Relaxed structures from a DFT study of PCl3 adsorbed on bare Ge(100), with buckled dimers (p(2×2))

They can include metastable forms and reference structures, such as a clean host or a free molecule. Learned potentials proposed many of the starting structures, and made any amorphous part.

A slab (Cl3Ge56H16P), relaxed in r2SCAN+rVV10 with the first 32 atoms held:
76
Lattice="11.3135 0 0 0 11.3135 0 0 0 31" pbc="T T F"
H 3.683 0.842 5.007
H 9.322 0.855 5
H 4.815 1.974 5.007
H 10.459 1.992 5
H 0.855 3.665 5
H 6.498 3.683 5.007
H 1.992 4.802 5
H 7.63 4.815 5.007
H 3.665 6.511 5
H 9.34 6.498 5.007
H 4.802 7.649 5
H 10.472 7.63 5.007
H 0.842 9.34 5.007
H 6.511 9.322 5
H 1.974 10.472 5.007
H 7.649 10.459 5
Ge 2.828 0 5.938
Ge 8.485 0 5.938
Ge 0 2.828 5.938
Ge 5.657 2.828 5.938
Ge 2.828 5.657 5.938
Ge 8.485 5.657 5.938
Ge 0 8.485 5.938
Ge 5.657 8.485 5.938
Ge 1.414 1.414 7.353
Ge 7.071 1.414 7.353
Ge 4.243 4.243 7.353
Ge 9.899 4.243 7.353
Ge 1.414 7.071 7.353
Ge 7.071 7.071 7.353
Ge 4.243 9.899 7.353
Ge 9.899 9.899 7.353
Ge 11.304 0.009 8.759
Ge 8.522 2.791 8.76
Ge 2.787 2.873 8.76
Ge 0.013 5.65 8.758
Ge 5.649 5.665 8.764
Ge 2.877 8.437 8.759
Ge 8.441 8.527 8.761
Ge 5.663 11.3 8.758
Ge 4.223 1.431 10.078
Ge 7.089 4.224 10.094
Ge 9.882 7.09 10.078
Ge 1.439 9.874 10.072
Ge 9.915 1.4 10.253
Ge 1.402 4.274 10.262
Ge 4.266 7.048 10.27
Ge 7.04 9.912 10.262
Ge 5.636 2.829 11.468
Ge 8.484 5.676 11.467
Ge 0.005 8.488 11.46
Ge 2.825 11.308 11.46
Ge 8.463 0.014 11.7
Ge 11.301 2.852 11.7
Ge 2.834 5.663 11.74
Ge 5.65 8.48 11.74
Ge 1.553 1.467 13.02
Ge 9.848 9.762 13.019
Ge 7.093 1.575 13.053
Ge 4.218 4.068 13.055
Ge 9.74 4.223 13.053
Ge 7.247 7.096 13.054
Ge 1.44 7.233 13.069
Ge 4.082 9.876 13.069
Ge 4.952 0.706 13.834
Ge 10.61 6.364 13.834
Ge 0.647 10.668 13.804
Ge 6.331 4.983 13.996
Ge 2.325 8.991 14.643
Ge 3.239 2.374 14.652
Ge 8.086 3.23 14.687
Ge 8.939 8.076 14.65
P 5.745 5.574 16.231
Cl 4.316 7.01 16.333
Cl 5.011 4.059 17.356
Cl 7.264 6.301 17.354

A slab (Cl3Ge56H16P), relaxed in r2SCAN+rVV10 with the first 32 atoms held:
76
Lattice="11.3135 0 0 0 11.3135 0 0 0 31" pbc="T T F"
H 3.683 0.842 5.007
H 9.322 0.855 5
H 4.815 1.974 5.007
H 10.459 1.992 5
H 0.855 3.665 5
H 6.498 3.683 5.007
H 1.992 4.802 5
H 7.63 4.815 5.007
H 3.665 6.511 5
H 9.34 6.498 5.007
H 4.802 7.649 5
H 10.472 7.63 5.007
H 0.842 9.34 5.007
H 6.511 9.322 5
H 1.974 10.472 5.007
H 7.649 10.459 5
Ge 2.828 0 5.938
Ge 8.485 0 5.938
Ge 0 2.828 5.938
Ge 5.657 2.828 5.938
Ge 2.828 5.657 5.938
Ge 8.485 5.657 5.938
Ge 0 8.485 5.938
Ge 5.657 8.485 5.938
Ge 1.414 1.414 7.353
Ge 7.071 1.414 7.353
Ge 4.243 4.243 7.353
Ge 9.899 4.243 7.353
Ge 1.414 7.071 7.353
Ge 7.071 7.071 7.353
Ge 4.243 9.899 7.353
Ge 9.899 9.899 7.353
Ge 11.304 0.009 8.759
Ge 8.522 2.791 8.76
Ge 2.786 2.873 8.76
Ge 0.013 5.65 8.758
Ge 5.649 5.665 8.764
Ge 2.877 8.437 8.759
Ge 8.441 8.527 8.761
Ge 5.663 11.3 8.758
Ge 4.222 1.432 10.078
Ge 7.089 4.223 10.094
Ge 9.882 7.09 10.078
Ge 1.439 9.874 10.072
Ge 9.914 1.4 10.253
Ge 1.401 4.274 10.262
Ge 4.265 7.048 10.27
Ge 7.039 9.912 10.262
Ge 5.636 2.829 11.468
Ge 8.484 5.676 11.466
Ge 0.005 8.488 11.46
Ge 2.825 11.309 11.459
Ge 8.462 0.013 11.7
Ge 11.3 2.852 11.7
Ge 2.833 5.664 11.74
Ge 5.65 8.48 11.74
Ge 1.553 1.468 13.02
Ge 9.847 9.762 13.02
Ge 7.093 1.575 13.053
Ge 4.217 4.068 13.055
Ge 9.74 4.223 13.053
Ge 7.247 7.095 13.053
Ge 1.44 7.233 13.07
Ge 4.082 9.876 13.068
Ge 4.952 0.706 13.834
Ge 10.609 6.364 13.835
Ge 0.646 10.668 13.803
Ge 6.331 4.982 13.994
Ge 2.324 8.993 14.643
Ge 3.239 2.374 14.652
Ge 8.085 3.229 14.687
Ge 8.938 8.076 14.651
P 5.75 5.587 16.226
Cl 4.355 7.058 16.317
Cl 4.973 4.096 17.354
Cl 7.283 6.28 17.353

A slab (Cl3Ge56H16P), relaxed in r2SCAN+rVV10 with the first 32 atoms held:
76
Lattice="11.3135 0 0 0 11.3135 0 0 0 31" pbc="T T F"
H 3.683 0.842 5.007
H 9.322 0.855 5
H 4.815 1.974 5.007
H 10.459 1.992 5
H 0.855 3.665 5
H 6.498 3.683 5.007
H 1.992 4.802 5
H 7.63 4.815 5.007
H 3.665 6.511 5
H 9.34 6.498 5.007
H 4.802 7.649 5
H 10.472 7.63 5.007
H 0.842 9.34 5.007
H 6.511 9.322 5
H 1.974 10.472 5.007
H 7.649 10.459 5
Ge 2.828 0 5.938
Ge 8.485 0 5.938
Ge 0 2.828 5.938
Ge 5.657 2.828 5.938
Ge 2.828 5.657 5.938
Ge 8.485 5.657 5.938
Ge 0 8.485 5.938
Ge 5.657 8.485 5.938
Ge 1.414 1.414 7.353
Ge 7.071 1.414 7.353
Ge 4.243 4.243 7.353
Ge 9.899 4.243 7.353
Ge 1.414 7.071 7.353
Ge 7.071 7.071 7.353
Ge 4.243 9.899 7.353
Ge 9.899 9.899 7.353
Ge 11.3 0.006 8.757
Ge 8.527 2.784 8.761
Ge 2.791 2.865 8.759
Ge 0.01 5.647 8.759
Ge 5.651 5.67 8.758
Ge 2.873 8.443 8.76
Ge 8.437 8.533 8.759
Ge 5.665 11.305 8.764
Ge 4.224 1.433 10.094
Ge 7.091 4.226 10.078
Ge 9.874 7.095 10.071
Ge 1.431 9.879 10.077
Ge 9.912 1.383 10.262
Ge 1.4 4.258 10.253
Ge 4.275 7.058 10.262
Ge 7.049 9.922 10.271
Ge 5.678 2.827 11.467
Ge 8.49 5.66 11.461
Ge 11.309 8.48 11.458
Ge 2.83 11.292 11.467
Ge 0.014 2.805 11.699
Ge 2.853 5.643 11.699
Ge 5.664 8.489 11.74
Ge 8.482 11.306 11.74
Ge 9.762 4.188 13.021
Ge 1.467 7.208 13.018
Ge 1.576 1.436 13.054
Ge 7.096 1.589 13.054
Ge 4.225 4.083 13.053
Ge 7.235 7.096 13.07
Ge 9.879 9.738 13.067
Ge 4.068 9.873 13.055
Ge 6.365 4.953 13.835
Ge 10.669 6.3 13.804
Ge 0.709 10.607 13.833
Ge 4.983 0.674 13.993
Ge 8.995 7.979 14.642
Ge 3.232 2.429 14.686
Ge 8.076 3.281 14.652
Ge 2.376 8.892 14.651
P 5.581 0.085 16.224
Cl 7.023 9.974 16.317
Cl 6.306 1.602 17.352
Cl 4.073 10.656 17.352

A slab (Cl3Ge56H16P), relaxed in r2SCAN+rVV10 with the first 32 atoms held:
76
Lattice="11.3135 0 0 0 11.3135 0 0 0 31" pbc="T T F"
H 3.683 0.842 5.007
H 9.322 0.855 5
H 4.815 1.974 5.007
H 10.459 1.992 5
H 0.855 3.665 5
H 6.498 3.683 5.007
H 1.992 4.802 5
H 7.63 4.815 5.007
H 3.665 6.511 5
H 9.34 6.498 5.007
H 4.802 7.649 5
H 10.472 7.63 5.007
H 0.842 9.34 5.007
H 6.511 9.322 5
H 1.974 10.472 5.007
H 7.649 10.459 5
Ge 2.828 0 5.938
Ge 8.485 0 5.938
Ge 0 2.828 5.938
Ge 5.657 2.828 5.938
Ge 2.828 5.657 5.938
Ge 8.485 5.657 5.938
Ge 0 8.485 5.938
Ge 5.657 8.485 5.938
Ge 1.414 1.414 7.353
Ge 7.071 1.414 7.353
Ge 4.243 4.243 7.353
Ge 9.899 4.243 7.353
Ge 1.414 7.071 7.353
Ge 7.071 7.071 7.353
Ge 4.243 9.899 7.353
Ge 9.899 9.899 7.353
Ge 11.301 0.009 8.755
Ge 8.519 2.789 8.757
Ge 2.795 2.863 8.76
Ge 0.004 5.658 8.768
Ge 5.647 5.668 8.756
Ge 2.868 8.441 8.755
Ge 8.443 8.529 8.767
Ge 5.678 11.297 8.76
Ge 4.242 1.43 10.079
Ge 7.087 4.23 10.079
Ge 9.88 7.109 10.108
Ge 1.432 9.88 10.069
Ge 9.903 1.386 10.249
Ge 1.398 4.258 10.25
Ge 4.267 7.054 10.255
Ge 7.056 9.914 10.278
Ge 2.875 11.263 11.426
Ge 5.693 2.808 11.462
Ge 8.488 5.646 11.477
Ge 0.016 8.507 11.497
Ge 8.489 0.006 11.74
Ge 11.285 2.842 11.685
Ge 2.81 5.675 11.704
Ge 5.649 8.476 11.73
Ge 1.471 1.325 12.918
Ge 4.288 4.177 13.01
Ge 4.078 9.86 13.047
Ge 7.094 1.576 13.056
Ge 9.749 4.206 13.073
Ge 7.226 7.098 13.068
Ge 1.453 7.227 13.079
Ge 9.856 9.745 13.1
Ge 10.622 6.351 13.844
Ge 6.43 4.945 13.889
Ge 0.7 10.558 13.923
Ge 5.181 0.459 14.134
Ge 3.381 2.207 14.162
Ge 8.086 3.215 14.705
Ge 8.921 8.028 14.689
Ge 2.447 8.885 14.716
Cl 1.15 4.014 15.835
Cl 5.585 0.054 16.258
P 2.665 2.682 16.372
Cl 1.585 0.938 16.691
